Relaxed structures: amorphous Ge59Ta31Zr5Te5 oxide

A learned potential made each cell by melting and quenching, and DFT then relaxed it at 0 K.

A cell of the glass, with its volume free (Ge19O69Ta10TeZr2), relaxed in r2SCAN+rVV10:
101
Lattice="11.2447 0 0 0 11.2447 0 0 0 11.2447" pbc="T T T"
O 4.585 6.105 0.102
O 0.06 2.035 0.17
O 2.012 4.831 0.167
Ta 9.472 1.846 0.421
Ge 5.227 10.244 0.632
Te 3.801 4.468 0.659
O 7.941 7.647 0.735
O 4.515 8.662 0.892
O 11.066 9.033 0.936
O 10.36 4.694 1.134
Ge 1.214 8.04 1.429
Ge 0.798 4.84 1.54
O 10.317 0.288 1.643
O 2.247 0.548 1.748
Ta 0.808 1.49 1.947
O 9.11 2.635 2.121
O 7.971 5.462 2.186
O 0.989 6.465 2.21
Ge 10.087 9.846 2.203
O 5.758 10.801 2.196
O 1.389 3.334 2.253
O 3.568 5.157 2.423
Ge 9.295 4.349 2.625
Ta 7.909 7.298 2.566
O 8.294 9.67 2.564
O 9.852 7.7 2.69
O 1.96 8.868 2.804
O 6.23 7.895 3.126
Ge 7.011 10.646 3.406
O 7.363 1.101 3.588
O 10.634 5.028 3.697
O 0.368 1.374 3.835
O 10.765 10.008 3.79
Ge 4.183 5.099 4.077
Ge 10.414 6.724 4.084
O 8.35 3.94 4.221
O 5.902 5.297 4.213
Ge 0.982 9.173 4.244
O 3.977 9.851 4.496
O 8.643 6.716 4.561
Ge 7.869 2.328 4.714
O 3.615 6.625 4.701
Zr 4.937 8.13 4.713
O 3.783 3.516 4.753
O 0.381 7.633 4.951
O 6.683 9.864 4.973
O 1.606 10.309 5.383
O 4.832 0.762 5.505
O 9.194 1.703 5.638
Ta 0.802 1.779 5.574
O 6.511 2.984 5.676
Zr 7.27 5.449 5.65
Ge 4.79 2.474 5.788
O 0.48 3.585 5.946
O 6.608 7.523 5.857
O 2.536 1.398 6.079
O 9.012 10.258 6.063
Ta 3.407 10.746 6.081
O 3.909 8.785 6.641
Ta 7.56 9.056 6.646
O 11.188 0.862 6.903
O 8.443 4.732 7.139
O 11.111 6.116 7.142
Ta 9.306 0.494 7.193
O 5.751 5.501 7.203
O 8.905 7.874 7.268
O 4.536 2.899 7.458
Ge 0.392 4.489 7.457
O 1.976 10.584 7.899
O 2.06 4.496 7.966
O 6.259 8.884 8.03
O 4.311 10.916 7.987
O 8.35 1.946 8.118
O 7.762 10.727 8.091
Ge 10.301 7.28 8.168
Ge 4.544 8.885 8.27
Ge 3.232 3.337 8.498
O 10.585 3.715 8.584
O 0.29 8.435 8.574
Ta 8.634 3.663 8.701
Ge 0.517 10.157 8.834
O 10.225 10.98 8.786
Ta 5.617 5.549 9.004
O 4.286 7.177 9.083
O 2.681 1.911 9.31
O 6.891 4.21 9.362
Ta 3.073 0.053 9.55
O 4.137 4.34 9.636
O 9.602 6.427 9.585
O 6.845 6.849 9.629
O 3.646 9.308 9.744
Ge 7.863 10.419 9.848
O 8.897 9.001 9.872
Ge 8.314 7.419 10.315
O 1.398 10.719 10.284
O 8.905 3.223 10.589
O 6.399 9.87 10.613
Ge 3.78 7.741 10.811
O 8.389 0.482 10.867
O 4.242 0.223 11.07
O 2.07 7.668 11.201

A cell of the glass, with its volume free (Ge19O69Ta10Te2Zr), relaxed in r2SCAN+rVV10:
101
Lattice="11.312 0 0 0 11.312 0 0 0 11.312" pbc="T T T"
Ta 3.992 7.475 0.034
Ta 10.281 2.953 0.215
O 0.005 4.639 0.2
O 10.09 0.803 0.261
O 3.713 9.263 0.365
O 1.31 10.784 0.399
O 2.37 6.421 0.535
O 8.494 7.175 0.546
O 6.848 4.875 0.707
Ge 9.67 8.432 0.673
O 8.304 2.417 1.016
Te 1.776 4.659 0.957
Ge 6.709 3.222 1.062
Ta 8.38 0.255 1.288
Ta 6.767 6.732 1.402
O 8.971 9.831 1.454
O 4.819 6.648 1.565
O 3.848 0.697 1.715
O 10.915 7.801 1.682
Ta 2.692 10.444 1.677
O 6.502 11.258 1.985
O 10.637 3.022 2.105
O 6.686 8.508 2.07
O 2.018 8.748 2.257
Ge 5.267 1.123 2.612
O 5.9 2.75 2.584
O 1.003 5.533 2.557
O 9.277 0.761 2.887
Ta 0.965 7.375 2.932
O 7.282 5.873 3.034
O 4.273 9.631 2.97
Ge 6.174 9.712 3.248
O 1.714 11.171 3.186
Ge 10.14 2.125 3.527
O 2.736 7.142 4.135
O 5.371 0.363 4.205
O 7.537 10.342 4.195
O 8.523 8.069 4.252
Ge 3.85 8.526 4.425
O 0.262 1.916 4.474
Ge 7.962 6.432 4.509
O 0.083 7.853 4.5
Ge 1.591 0.796 4.641
O 8.996 2.896 4.603
O 5.645 8.501 4.564
O 3.008 1.846 4.656
O 9.421 5.517 4.922
O 2.906 9.703 5.323
O 1.047 5.589 5.391
O 10.039 10.747 5.438
O 3.604 4.441 5.576
Ta 8.579 9.509 5.57
O 5.568 2.638 5.722
Ge 5.985 0.928 5.796
Ta 10.727 6.513 5.805
Ge 3.836 2.751 5.907
O 6.915 6.307 5.885
Ta 2.785 6.044 6.006
O 4.296 7.314 6.01
O 1.272 0.087 6.249
O 7.687 0.941 6.193
Ge 8.763 2.374 6.254
Ge 6.011 7.731 6.415
O 9.636 8.019 6.452
O 7.037 9.167 6.641
O 4.882 0.104 6.827
Ge 2.063 9.653 6.878
O 10.151 1.727 7.095
O 2.097 7.78 7.085
O 8.404 3.835 7.155
Ta 10.674 11.188 7.236
O 3.367 2.206 7.513
O 0.378 9.452 7.458
O 10.863 6.284 7.64
O 2.397 5.447 7.801
O 9.276 10.104 7.815
O 5.746 7.373 8.12
O 2.925 10.339 8.23
Ge 3.87 0.528 8.308
Zr 10.24 8.141 8.494
Ge 1.963 6.928 8.702
O 7.045 2.218 8.793
Ge 7.941 3.727 8.842
O 0.049 0.241 9.086
O 6.93 5.068 9.24
O 8.5 7.469 9.173
Te 1.726 2.748 9.289
Ge 6.893 6.827 9.277
O 5.169 0.161 9.454
O 3.448 7.251 9.562
O 0.621 7.529 9.583
O 2.849 1.32 9.718
O 9.273 3.508 10.002
Ge 6.383 1.201 10.061
O 2.473 4.135 10.326
O 10.336 9.365 10.563
Ge 11.208 10.996 10.709
O 7.596 0.222 10.832
O 0.587 2.23 10.795
O 5.966 7.251 10.774
O 5.706 2.322 11.249

A cell of the glass, with its volume free (Ge19O71Ta10Te2Zr2), relaxed in r2SCAN+rVV10:
104
Lattice="11.5584 0 0 0 11.5584 0 0 0 11.5584" pbc="T T T"
O 0.6 7.518 0.202
O 6.205 10.377 0.332
O 0.156 3.81 0.433
Ta 5.797 0.672 0.632
O 7.796 0.824 0.772
Te 1.378 5.195 0.957
Ge 10.098 3.522 1.074
O 10.102 9.129 1.095
O 2.042 9.824 1.122
Zr 10.224 7.116 1.212
Te 9.775 10.944 1.251
O 3.141 7.232 1.39
O 9.331 5.021 1.593
O 7.97 7.132 1.581
Ta 7.265 5.101 1.733
O 5.451 5.666 1.744
O 0.168 5.947 2.153
O 11.384 11.358 2.222
O 7.131 3.33 2.254
O 2.241 4.198 2.306
O 5.616 1.203 2.403
O 10.029 2.375 2.359
Ge 1.221 10.338 2.558
Ta 4.358 6.861 2.762
O 8.748 10.69 2.796
O 5.827 7.998 3.049
Ge 7.66 7.659 3.25
O 9.643 7.593 3.339
O 0.686 8.863 3.351
O 2.265 11.401 3.511
Ge 6.637 2.156 3.592
O 7.409 5.93 3.731
O 0.608 2.324 3.772
Ge 2.737 4.22 4.002
O 4.011 5.416 3.972
O 8.23 1.533 4.146
O 3.305 2.561 4.144
O 3.207 7.929 4.123
Ge 1.979 1.393 4.292
Ta 10.28 2.431 4.329
Ge 10.859 8.428 4.341
O 9.116 4.006 4.512
O 7.684 8.918 4.533
O 6.344 3.629 4.694
Zr 8.803 11.104 4.777
O 5.771 1.29 5
O 10.322 0.763 5.153
O 10.204 9.767 5.169
O 1.722 4.809 5.302
Ta 7.803 4.94 5.462
O 11.533 7.42 5.613
Ta 3.245 8.454 5.86
O 1.901 1.213 6.036
O 10.999 3.21 5.985
O 5.007 8.966 6.011
Ge 6.733 9.138 5.98
O 6.262 6.129 6.236
O 2.355 10.033 6.232
O 7.189 10.81 6.22
O 9.026 6.208 6.267
Ta 5.967 2.51 6.412
Ge 0.666 4.238 6.601
O 7.412 3.724 6.892
Ge 10.527 6.827 6.942
O 4.252 2.873 7.053
O 2.908 7.197 7.21
Ge 2 11.49 7.169
O 7.404 8.348 7.369
O 11.525 5.543 7.557
O 6.61 1.276 7.658
O 9.202 10.638 7.679
Ge 6.597 6.815 7.779
O 1.613 3.498 7.879
O 0.495 11.148 7.968
Ge 3.276 3.538 8.343
O 10.316 7.97 8.261
Ta 7.476 11.263 8.317
O 3.21 0.258 8.422
O 4.132 5.04 8.577
O 5.211 7.537 8.69
O 7.677 5.945 8.82
Ge 3.631 6.694 8.76
Ge 9.599 9.421 8.904
O 5.842 10.49 8.962
O 8.343 0.844 9.567
O 8.015 9.598 9.673
Ge 0.665 10.748 9.671
O 3.296 2.69 9.867
O 1.77 9.437 9.898
Ge 2.984 0.976 10.046
O 2.638 6.85 10.131
O 10.636 10.197 10.123
Ta 5.913 9.203 10.43
O 1.318 0.593 10.523
Ge 7.891 6.339 10.514
Ge 7.992 1.884 10.921
O 6.224 2.096 10.914
O 9.521 6.736 10.91
O 6.715 7.584 10.89
O 4.176 8.888 10.894
O 9.318 2.966 11.14
O 4.073 0.528 11.335
O 7.283 4.952 11.403
Ta 2.247 8.347 11.422

A cell of the glass, with its volume free (Ge19O69Ta10TeZr2), relaxed in r2SCAN+rVV10:
101
Lattice="11.2872 0 0 0 11.2872 0 0 0 11.2872" pbc="T T T"
Ta 10.955 2.705 0.015
Ge 2.557 4.359 0.13
O 3.033 8.225 0.205
Ta 7.35 3.393 0.314
Ge 1.59 7.253 0.316
O 5.852 7.045 0.416
Ge 8.954 9.03 0.401
O 1.878 10.787 0.491
O 9.216 2.867 0.65
O 3.502 3.084 0.804
O 7.565 9.938 0.79
Ta 3.503 9.93 1.014
O 6.44 2.018 1.084
O 1.771 5.619 1.197
O 0.424 8.132 1.245
Ge 9.307 5.978 1.254
O 7.894 5.002 1.359
O 4.26 0.466 1.601
O 11.007 1.156 1.585
O 9.209 7.717 1.558
O 0.668 3.468 1.729
Zr 6.479 0.015 1.806
Ge 5.687 7.62 2.045
O 5.238 9.332 2.046
Ge 3.657 1.992 2.163
O 8.28 0.686 2.49
O 10.549 5.877 2.518
O 10.169 9.828 2.554
Ge 9.878 0.236 2.731
O 2.721 9.354 2.665
O 4.259 6.814 2.773
Ge 0.524 2.027 3.023
O 2.214 1.597 3.107
Ta 0.954 5.085 3.126
O 7.005 7.231 3.066
Ta 11.007 8.218 3.146
O 4.738 2.795 3.287
O 1.508 7.013 3.309
Ge 3.082 7.856 3.484
O 6.017 0.154 3.703
O 2.591 4.391 3.816
O 11.282 3.475 4.009
O 10.819 0.914 4.073
O 9.636 7.752 4.306
O 0.706 9.196 4.453
Ge 3.848 3.455 4.64
Zr 7.726 7.573 4.895
O 0.35 5.676 4.962
O 3.336 8.303 5.14
O 6.415 9.058 5.166
Ge 6.489 10.781 5.218
O 8.289 11.037 5.485
O 3.429 2.175 5.727
Ge 11.141 4.195 5.7
O 4.826 4.478 5.667
O 7.552 5.739 5.662
Ge 1.963 9.259 5.689
O 2.467 10.884 6.114
O 9.547 3.865 6.306
O 5.384 0.188 6.393
O 1.084 3.294 6.515
Ta 9.413 0.247 6.949
O 8.2 7.992 6.916
O 10.795 10.164 6.855
Ta 3.61 0.784 7.04
Ge 8.289 4.905 6.966
O 1.54 8.337 7.113
Ge 5.201 4.021 7.311
O 8.042 1.448 7.462
O 10.772 1.499 7.509
O 6.968 3.862 7.524
O 5.112 2.319 7.95
Ge 0.259 9.083 8.01
O 2.284 1.76 8.218
O 0.262 4.897 8.181
Ta 0.668 2.745 8.305
O 4.491 5.082 8.432
O 8.856 5.716 8.42
O 8.848 10.434 8.449
O 10.354 7.867 8.466
O 3.943 10.868 8.509
Ge 6.818 1.958 8.574
Ta 8.183 8.703 8.562
O 6.339 9.108 8.749
Ta 10.613 6.032 9.268
O 1.013 9.864 9.363
Ge 5.39 10.469 9.361
O 6.467 0.529 9.548
O 10.408 3.172 9.569
O 7.639 2.858 9.832
Te 5.24 6.056 10.113
O 0.918 6.842 10.057
O 0.258 1.147 10.307
O 8.578 7.955 10.306
O 1.355 3.625 10.387
O 3.478 5.682 10.712
Ge 0.472 10.75 10.759
O 5.871 4.47 10.871
O 4.875 10.118 10.963
O 10.124 5.452 11.055
O 10.155 10.2 11.161

A cell of the glass, with its volume free (Ge19O69Ta10Te2Zr), relaxed in r2SCAN+rVV10:
101
Lattice="11.2359 0 0 0 11.2359 0 0 0 11.2359" pbc="T T T"
O 5.083 1.084 0.402
O 6.924 7.815 0.444
O 5.159 9.886 0.354
O 10.04 0.91 0.47
O 3.513 3.277 0.466
O 0.111 7.206 0.55
Ge 3.069 5.754 0.594
O 0.471 9.888 0.683
Ge 5.181 2.817 0.781
O 2.744 7.473 0.809
Ta 10.431 2.685 0.908
O 4.736 5.371 0.933
O 7.6 10.464 0.872
Te 9.778 10.323 1.117
O 2.128 5.014 1.925
O 8.785 2.955 1.993
O 7.235 5.565 1.985
Ge 10.476 7.08 2.031
O 8.947 7.909 2.017
Te 5.909 10.649 1.976
O 10.105 5.368 2.187
Ge 7.179 7.477 2.186
O 5.548 3.347 2.407
O 0.173 2.895 2.562
Ge 8.604 4.564 2.554
Ge 5.474 5.16 2.554
O 5.305 7.096 2.59
O 4.21 9.72 2.829
O 6.803 9.132 2.871
Ta 1.517 3.998 3.335
O 0.103 8.021 3.264
Ge 4.305 8.18 3.647
O 2.633 2.52 3.818
O 2.834 7.26 4.038
O 7.432 7.173 4.141
O 8.309 4.531 4.28
O 5.55 5.182 4.311
O 0.517 5.33 4.265
O 6.623 10.834 4.536
Ge 10.798 8.598 4.846
O 2.775 4.7 4.918
Ta 7.233 9.045 4.925
O 9.129 9.179 4.858
O 5.127 2.17 5.01
O 5.253 8.375 5.136
O 8.004 1.661 5.238
O 0.507 10.025 5.292
Ta 1.786 6.335 5.35
Ge 6.361 1.057 5.472
Ta 3.337 2.715 5.625
Ge 8.478 3.284 5.56
Ta 6.904 5.767 5.595
O 11.119 7.201 5.89
O 10.137 3.454 5.963
O 1.497 2.797 6.368
O 7.189 4.059 6.442
O 2.224 7.978 6.425
O 3.379 0.992 6.487
O 8.427 6.552 6.455
O 7.021 8.867 6.789
O 10.625 0.843 6.938
O 4.057 3.908 6.947
O 5.709 6.385 6.886
O 6.077 0.236 6.983
Ge 11.168 2.497 7.025
Ge 0.166 10.514 6.968
O 4.04 9.547 7.257
O 1.958 5.644 7.352
Ta 5.312 8.185 7.501
O 10.342 9.303 7.577
Ge 3.251 11.014 7.677
Zr 9.613 7.424 7.783
Ge 2.158 7.354 8.038
O 1.581 10.706 8.04
O 6.421 2.338 8.545
Ta 3.515 4.769 8.541
O 3.829 6.978 8.463
O 10.741 3.031 8.639
Ge 6.161 0.645 8.657
O 10.502 5.884 8.711
O 8.118 4.567 8.905
O 2.809 3.02 9.035
O 4.377 0.263 9.094
O 5.249 4.783 9.246
O 8.335 7.931 9.201
O 5.859 8.621 9.185
Ge 9.841 4.405 9.288
O 1.073 7.918 9.262
Ge 6.679 3.798 9.469
O 7.204 10.895 9.549
O 2.568 5.371 10.206
Ta 7.409 9.083 10.381
O 2.863 9.607 10.434
Ge 2.374 2.481 10.645
O 9.393 9.526 10.728
Ge 3.9 10.999 10.855
O 2.446 0.778 10.953
O 9.693 4.012 10.985
O 6.625 3.347 11.149
Ta 1.444 8.496 11.078
O 0.808 2.94 11.176

A cell of the glass, with its volume free (Ge19O69Ta10TeZr2), relaxed in r2SCAN+rVV10:
101
Lattice="11.2327 0 0 0 11.2327 0 0 0 11.2327" pbc="T T T"
O 7.064 2.268 0.021
O 4.296 2.059 0.055
Ge 5.593 3.194 0.186
O 2.198 5.958 0.161
Ta 4.698 9.933 0.332
O 1.988 8.403 0.724
Ge 1.57 2.714 0.819
Ge 0.319 8.901 0.899
O 0.345 3.957 1.004
Ge 9.881 4.391 1.072
O 6.44 9.693 1.193
O 1.066 1.131 1.415
O 9.034 2.93 1.509
O 11.145 7.243 1.481
O 6.692 6.74 1.582
O 5.729 3.991 1.745
O 2.795 3.375 1.917
O 8.869 8.36 1.913
O 3.923 9.826 2.024
Zr 1.879 6.471 2.147
O 11.231 9.89 2.292
O 9.357 5.445 2.371
O 3.788 5.962 2.447
Ta 7.08 8.537 2.486
Ta 5.601 5.652 2.592
Ge 9.787 7.094 2.726
Ge 0.296 0.353 2.751
O 9.953 0.893 3.193
Ge 9.05 2.382 3.171
O 0.941 5.247 3.339
O 5.33 7.851 3.324
O 3.448 1.145 3.534
Ge 3.89 8.863 3.501
Ge 2.794 2.755 3.575
O 2.301 8.084 3.603
O 7.451 1.897 3.703
O 7.357 9.737 3.929
O 1.063 2.578 4.023
O 8.008 7.166 3.978
O 10.725 7.474 4.123
O 1.26 10.983 4.108
O 9.758 3.602 4.222
O 6.355 5.103 4.277
Ge 0.196 4.082 4.402
O 4.145 10.063 4.737
Ge 2.879 0.071 4.876
O 3.464 3.688 4.899
Zr 0.437 9.042 4.911
O 10.029 10.133 5.016
Ge 7.112 1.621 5.41
Ge 8.341 9.932 5.361
Te 7.366 6.223 5.466
O 5.457 1.968 5.81
O 5.755 7.123 5.813
O 0.241 4.797 5.982
O 7.571 0.08 6.098
O 1.993 10.042 6.143
O 2.9 1.237 6.182
O 8.018 2.854 6.215
O 2.819 6.037 6.414
O 8.358 8.518 6.483
Ta 3.957 2.771 6.609
O 0.059 8.337 6.753
Ge 1.558 5.039 7.115
Ta 4.432 6.725 7.238
O 4.792 4.506 7.276
O 3.855 8.485 7.345
O 2.042 3.368 7.541
O 10.309 2.088 7.595
Ge 9.786 8.49 7.609
Ge 8.552 2.748 7.879
O 9.243 4.469 7.913
Ta 2.614 9.908 7.932
O 6.105 6.365 8.297
O 9.706 10.087 8.323
O 4.359 2.19 8.435
O 0.789 5.904 8.444
O 4.119 10.791 8.48
O 1.871 0.53 8.596
O 7.091 3.45 8.735
Ge 5.902 4.674 8.727
O 9.564 7.147 8.686
O 8.15 1.202 8.766
Ta 0.515 2.074 8.765
O 3.562 6.347 8.965
Ta 10.263 5.392 9.107
O 1.917 8.678 9.214
O 11.213 3.695 9.506
Ta 3.585 1.078 9.76
O 10.823 0.938 9.996
Ge 9.873 10.707 9.95
Ge 7.261 0.853 10.25
Ta 2.802 7.356 10.321
O 5.661 0.044 10.355
O 1.989 2.289 10.379
O 5.256 4.554 10.357
O 10.767 9.373 10.685
O 9.466 5.222 10.834
O 4.445 8.215 10.85
O 8.415 10.917 10.903
O 3.16 10.837 10.956
